Relaxed structures: Fd-3m Si(111) on R-3 BiI3(0001)

4 cells of Si(111) on 1 of BiI3(0001), with [01-1] along [1-210]; the film is strained by −1.6% and −1.6% in the plane and +0.9% along its normal. The learned potential PET-MAD placed the film on the substrate, for up to three pairs of terminations. DFT then relaxed up to 6 Å on each side of the interface, with the rest of the substrate held and the rest of the film rigid, and the same atoms of each slab alone.

The interface (Bi6H4I18Si64), relaxed in r2SCAN+rVV10:
92
Lattice="7.5586 0 0 -3.7793 6.5459 0 0 0 57.6" pbc="T T F"
I 1.249 2.19 6.712
I -2.507 4.368 6.713
I 1.258 6.533 6.713
Bi 0.002 4.367 8.508
Bi -3.778 6.545 8.507
I -1.242 2.172 10.306
I 2.523 4.38 10.307
I -1.276 6.534 10.312
I 5.023 0.017 13.59
I 1.283 2.187 13.59
I 5.032 4.341 13.59
Bi 3.779 2.182 15.404
Bi 0 4.364 15.383
I -1.252 2.204 17.198
I 2.496 4.359 17.198
I -1.244 6.528 17.198
I -2.269 4.707 20.367
I 0.973 2.238 20.625
I 1.43 6.297 20.708
Bi 4.351 2.428 21.77
Bi -0.661 1.171 22.885
I 0.48 3.947 24.07
I 2.75 0.806 24.158
I 4.222 4.497 24.186
Si 6.283 0.866 26.124
Si 0.602 4.082 26.597
Si 2.524 0.881 26.661
Si 4.322 4.124 26.679
Si 0.509 1.869 27.287
Si 4.51 1.891 27.294
Si -1.292 5.207 27.34
Si 2.447 5.348 27.276
Si 0.606 1.934 29.644
Si 4.399 1.961 29.65
Si 2.462 5.235 29.638
Si -1.29 5.22 29.691
Si 2.492 3.046 30.447
Si -1.272 3.032 30.478
Si -3.196 6.306 30.47
Si 0.596 6.331 30.479
Si -1.29 3.042 32.82
Si 2.489 3.042 32.82
Si -3.18 6.315 32.82
Si 0.6 6.315 32.82
Si 2.489 0.86 33.632
Si 6.269 0.86 33.632
Si 0.6 4.133 33.632
Si 4.379 4.133 33.632
Si 2.489 0.86 35.983
Si 6.269 0.86 35.983
Si 0.6 4.133 35.983
Si 4.379 4.133 35.983
Si 0.6 1.951 36.795
Si 4.379 1.951 36.795
Si -1.29 5.224 36.795
Si 2.489 5.224 36.795
Si 0.6 1.951 39.146
Si 4.379 1.951 39.146
Si -1.29 5.224 39.146
Si 2.489 5.224 39.146
Si -1.29 3.042 39.958
Si 2.489 3.042 39.958
Si -3.18 6.315 39.958
Si 0.6 6.315 39.958
Si -1.29 3.042 42.309
Si 2.489 3.042 42.309
Si -3.18 6.315 42.309
Si 0.6 6.315 42.309
Si 2.489 0.86 43.121
Si 6.269 0.86 43.121
Si 0.6 4.133 43.121
Si 4.379 4.133 43.121
Si 2.492 0.869 45.465
Si 6.271 0.869 45.465
Si 0.602 4.142 45.465
Si 4.382 4.142 45.465
Si 0.602 1.961 46.272
Si 4.381 1.961 46.272
Si -1.288 5.234 46.272
Si 2.491 5.234 46.272
Si 0.602 1.961 48.617
Si 4.381 1.961 48.617
Si -1.288 5.234 48.617
Si 2.491 5.234 48.617
Si -1.288 3.053 49.402
Si 2.491 3.053 49.402
Si -3.178 6.326 49.402
Si 0.601 6.326 49.402
H -1.289 3.057 50.895
H 2.49 3.057 50.895
H -3.179 6.33 50.895
H 0.601 6.33 50.895

The strained slab of Fd-3m Si(111) alone (H4Si64), relaxed in r2SCAN+rVV10:
68
Lattice="7.5586 0 0 -3.7793 6.5459 0 0 0 38.4" pbc="T T F"
Si 6.27 0.849 6.68
Si 0.648 4.096 7.541
Si 4.333 4.095 7.547
Si 2.491 0.904 7.562
Si 0.443 1.852 7.929
Si 4.538 1.851 7.927
Si -1.289 5.212 7.914
Si 2.489 5.394 7.928
Si 0.59 1.94 10.301
Si 4.379 1.94 10.3
Si -1.295 5.216 10.32
Si 2.484 5.221 10.3
Si -1.295 3.03 11.122
Si 2.485 3.033 11.092
Si -3.188 6.308 11.121
Si 0.598 6.308 11.122
Si -1.295 3.031 13.47
Si 2.484 3.031 13.47
Si -3.185 6.304 13.47
Si 0.594 6.304 13.47
Si 2.484 0.849 14.282
Si 6.263 0.849 14.282
Si 0.594 4.122 14.282
Si 4.374 4.122 14.282
Si 2.484 0.85 16.633
Si 6.263 0.85 16.633
Si 0.594 4.122 16.633
Si 4.374 4.122 16.633
Si 0.594 1.94 17.445
Si 4.374 1.94 17.445
Si -1.295 5.213 17.445
Si 2.484 5.213 17.445
Si 0.594 1.94 19.796
Si 4.374 1.94 19.796
Si -1.295 5.213 19.796
Si 2.484 5.213 19.796
Si -1.295 3.031 20.608
Si 2.484 3.031 20.608
Si -3.185 6.304 20.608
Si 0.594 6.304 20.608
Si -1.295 3.031 22.959
Si 2.484 3.031 22.959
Si -3.185 6.304 22.959
Si 0.594 6.304 22.959
Si 2.484 0.849 23.771
Si 6.263 0.849 23.771
Si 0.594 4.122 23.771
Si 4.374 4.122 23.771
Si 2.487 0.859 26.115
Si 6.266 0.859 26.115
Si 0.597 4.132 26.115
Si 4.376 4.132 26.115
Si 0.596 1.95 26.922
Si 4.376 1.95 26.922
Si -1.293 5.223 26.922
Si 2.486 5.223 26.922
Si 0.596 1.951 29.267
Si 4.376 1.951 29.267
Si -1.293 5.224 29.267
Si 2.486 5.224 29.267
Si -1.294 3.043 30.051
Si 2.486 3.043 30.051
Si -3.183 6.316 30.051
Si 0.596 6.316 30.051
H -1.294 3.046 31.545
H 2.485 3.046 31.545
H -3.184 6.319 31.545
H 0.596 6.319 31.545
